Relaxed surfaces of Ti2AlRu (Pmma)

Miller indices refer to the conventional cell with roughly a = 4.3 Å, b = 3.1 Å, c = 8.7 Å. A slab's termination, or an adsorbate's site, needn't be the most stable one. Unless it was free, the lattice is the bulk crystal's, which may come from another functional.

A (001) slab (2 Al, 2 Ru and 4 Ti atoms), relaxed in r2SCAN:
8
Lattice="3.1646 0 0 0 4.385 0 0 0 21.2396" pbc="T T F"
Al 0 3.289 7.294
Ti 1.582 1.096 7.47
Ru 0 1.096 9.498
Ti 1.582 3.289 9.614
Ti 1.582 1.096 11.626
Ru 0 3.289 11.742
Ti 1.582 3.289 13.769
Al 0 1.096 13.946

A (001) slab with Cl added as an adsorbate (8 Al, 1 Cl, 8 Ru and 16 Ti atoms), relaxed in r2SCAN with the first 16 atoms held:
33
Lattice="6.3292 4.385 0 -6.3292 4.385 0 0 0 21.2396" pbc="T T F"
Al -3.165 3.289 6.044
Al 0 3.289 6.044
Al 3.165 3.289 6.044
Al 0 7.674 6.044
Ti -1.582 1.096 6.22
Ti 1.582 1.096 6.22
Ti -1.582 5.481 6.22
Ti 1.582 5.481 6.22
Ru 0 1.096 8.248
Ru -3.165 5.481 8.248
Ru 0 5.481 8.248
Ru 3.165 5.481 8.248
Ti -4.747 3.289 8.364
Ti -1.582 3.289 8.364
Ti 1.582 3.289 8.364
Ti 4.747 3.289 8.364
Ti -1.555 1.08 10.406
Ti 1.555 1.08 10.406
Ti -1.629 5.484 10.353
Ti 1.629 5.484 10.353
Ru -3.172 3.285 10.491
Ru 0 3.303 10.473
Ru 3.172 3.285 10.491
Ru 0 7.653 10.521
Ti -1.627 3.29 12.526
Ti 1.627 3.29 12.526
Al 0 5.395 12.499
Ti -1.635 7.588 12.59
Ti 1.635 7.588 12.59
Al 0 1.2 12.702
Al -3.213 5.447 12.736
Al 3.213 5.447 12.736
Cl 0 8.255 14.424

A (001) slab with Cl added as an adsorbate (8 Al, 1 Cl, 8 Ru and 16 Ti atoms), relaxed in r2SCAN with the first 16 atoms held:
33
Lattice="6.3292 4.385 0 -6.3292 4.385 0 0 0 21.2396" pbc="T T F"
Al -3.165 3.289 6.044
Al 0 3.289 6.044
Al 3.165 3.289 6.044
Al 0 7.674 6.044
Ti -1.582 1.096 6.22
Ti 1.582 1.096 6.22
Ti -1.582 5.481 6.22
Ti 1.582 5.481 6.22
Ru 0 1.096 8.248
Ru -3.165 5.481 8.248
Ru 0 5.481 8.248
Ru 3.165 5.481 8.248
Ti -4.747 3.289 8.364
Ti -1.582 3.289 8.364
Ti 1.582 3.289 8.364
Ti 4.747 3.289 8.364
Ti -4.734 5.471 10.371
Ti -1.596 5.492 10.371
Ti 1.596 5.492 10.371
Ti 4.734 5.471 10.371
Ru -3.175 3.289 10.5
Ru 0 3.289 10.476
Ru 3.175 3.289 10.5
Ru 0 7.674 10.531
Al 0 1.206 12.56
Ti -4.672 3.289 12.594
Ti -1.605 3.289 12.567
Ti 1.605 3.289 12.567
Ti 4.672 3.289 12.594
Al 0 5.371 12.56
Al -3.165 5.481 12.721
Al 3.165 5.481 12.721
Cl 0 7.674 14.455

A (001) slab with Cl added as an adsorbate (8 Al, 1 Cl, 8 Ru and 16 Ti atoms), relaxed in r2SCAN with the first 16 atoms held:
33
Lattice="6.3292 4.385 0 -6.3292 4.385 0 0 0 21.2396" pbc="T T F"
Al -3.165 3.289 6.044
Al 0 3.289 6.044
Al 3.165 3.289 6.044
Al 0 7.674 6.044
Ti -1.582 1.096 6.22
Ti 1.582 1.096 6.22
Ti -1.582 5.481 6.22
Ti 1.582 5.481 6.22
Ru 0 1.096 8.248
Ru -3.165 5.481 8.248
Ru 0 5.481 8.248
Ru 3.165 5.481 8.248
Ti -4.747 3.289 8.364
Ti -1.582 3.289 8.364
Ti 1.582 3.289 8.364
Ti 4.747 3.289 8.364
Ti -1.582 1.096 10.349
Ti 1.582 1.126 10.341
Ti -1.582 5.481 10.349
Ti 1.582 5.452 10.341
Ru -3.164 3.289 10.496
Ru -0.002 3.289 10.523
Ru 3.167 3.289 10.523
Ru -0.001 7.674 10.496
Ti -4.747 3.289 12.538
Ti -1.582 3.289 12.516
Ti 4.747 3.289 12.516
Al 0.02 1.096 12.595
Al -3.185 5.481 12.595
Al 0.02 5.482 12.595
Al 3.144 5.482 12.595
Ti 1.582 3.289 13.056
Cl 1.582 3.289 15.267

A (001) slab with OH added as an adsorbate (8 Al, 1 H, 1 O, 8 Ru and 16 Ti atoms), relaxed in r2SCAN with the first 16 atoms held:
34
Lattice="6.3292 4.385 0 -6.3292 4.385 0 0 0 21.2396" pbc="T T F"
Al -3.165 3.289 6.044
Al 0 3.289 6.044
Al 3.165 3.289 6.044
Al 0 7.674 6.044
Ti -1.582 1.096 6.22
Ti 1.582 1.096 6.22
Ti -1.582 5.481 6.22
Ti 1.582 5.481 6.22
Ru 0 1.096 8.248
Ru -3.165 5.481 8.248
Ru 0 5.481 8.248
Ru 3.165 5.481 8.248
Ti -4.747 3.289 8.364
Ti -1.582 3.289 8.364
Ti 1.582 3.289 8.364
Ti 4.747 3.289 8.364
Ti -1.551 1.081 10.416
Ti 1.551 1.081 10.416
Ti -1.631 5.481 10.351
Ti 1.631 5.481 10.351
Ru -3.173 3.285 10.495
Ru 0 3.31 10.481
Ru 3.173 3.285 10.495
Ru 0 7.651 10.507
Ti -1.624 3.267 12.532
Ti 1.624 3.267 12.532
Al 0 5.391 12.507
Ti -1.596 7.623 12.589
Ti 1.596 7.623 12.589
Al 0 1.193 12.734
Al -3.18 5.454 12.723
Al 3.18 5.454 12.723
O 0 8.4 13.83
H 0 8.519 14.786

A (001) slab with OH added as an adsorbate (8 Al, 1 H, 1 O, 8 Ru and 16 Ti atoms), relaxed in r2SCAN with the first 16 atoms held:
34
Lattice="6.3292 4.385 0 -6.3292 4.385 0 0 0 21.2396" pbc="T T F"
Al -3.165 3.289 6.044
Al 0 3.289 6.044
Al 3.165 3.289 6.044
Al 0 7.674 6.044
Ti -1.582 1.096 6.22
Ti 1.582 1.096 6.22
Ti -1.582 5.481 6.22
Ti 1.582 5.481 6.22
Ru 0 1.096 8.248
Ru -3.165 5.481 8.248
Ru 0 5.481 8.248
Ru 3.165 5.481 8.248
Ti -4.747 3.289 8.364
Ti -1.582 3.289 8.364
Ti 1.582 3.289 8.364
Ti 4.747 3.289 8.364
Ti 1.571 1.106 10.384
Ti -1.571 5.491 10.385
Ti 1.571 5.472 10.384
Ti 4.759 5.472 10.385
Ru -3.165 3.289 10.482
Ru 0.008 3.289 10.49
Ru 3.165 3.289 10.501
Ru -0.008 7.674 10.49
Ti -1.544 3.289 12.571
Ti 1.536 3.289 12.575
Al -3.165 5.347 12.579
Al 3.165 5.616 12.579
Ti -1.536 7.674 12.576
Ti 1.544 7.674 12.57
Al 0 1.096 12.748
Al 0 5.481 12.748
O 3.165 3.289 13.854
H 3.163 3.289 14.817

A (001) slab with OH added as an adsorbate (8 Al, 1 H, 1 O, 8 Ru and 16 Ti atoms), relaxed in r2SCAN with the first 16 atoms held:
34
Lattice="6.3292 4.385 0 -6.3292 4.385 0 0 0 21.2396" pbc="T T F"
Al -3.165 3.289 6.044
Al 0 3.289 6.044
Al 3.165 3.289 6.044
Al 0 7.674 6.044
Ti -1.582 1.096 6.22
Ti 1.582 1.096 6.22
Ti -1.582 5.481 6.22
Ti 1.582 5.481 6.22
Ru 0 1.096 8.248
Ru -3.165 5.481 8.248
Ru 0 5.481 8.248
Ru 3.165 5.481 8.248
Ti -4.747 3.289 8.364
Ti -1.582 3.289 8.364
Ti 1.582 3.289 8.364
Ti 4.747 3.289 8.364
Ti 1.582 1.127 10.344
Ti 1.582 5.451 10.344
Ti -1.582 1.097 10.351
Ti -1.583 5.482 10.351
Ru -3.166 3.288 10.496
Ru -0.004 3.289 10.525
Ru 3.169 3.289 10.525
Ru 0.001 7.673 10.496
Ti -4.747 3.289 12.533
Ti -1.586 3.289 12.511
Ti -1.579 7.674 12.511
Al 0.017 1.099 12.599
Al -3.182 5.484 12.599
Al 0.017 5.48 12.599
Al 3.148 5.48 12.599
Ti 1.582 3.291 13.12
O 1.582 3.319 14.897
H 1.582 3.433 15.844
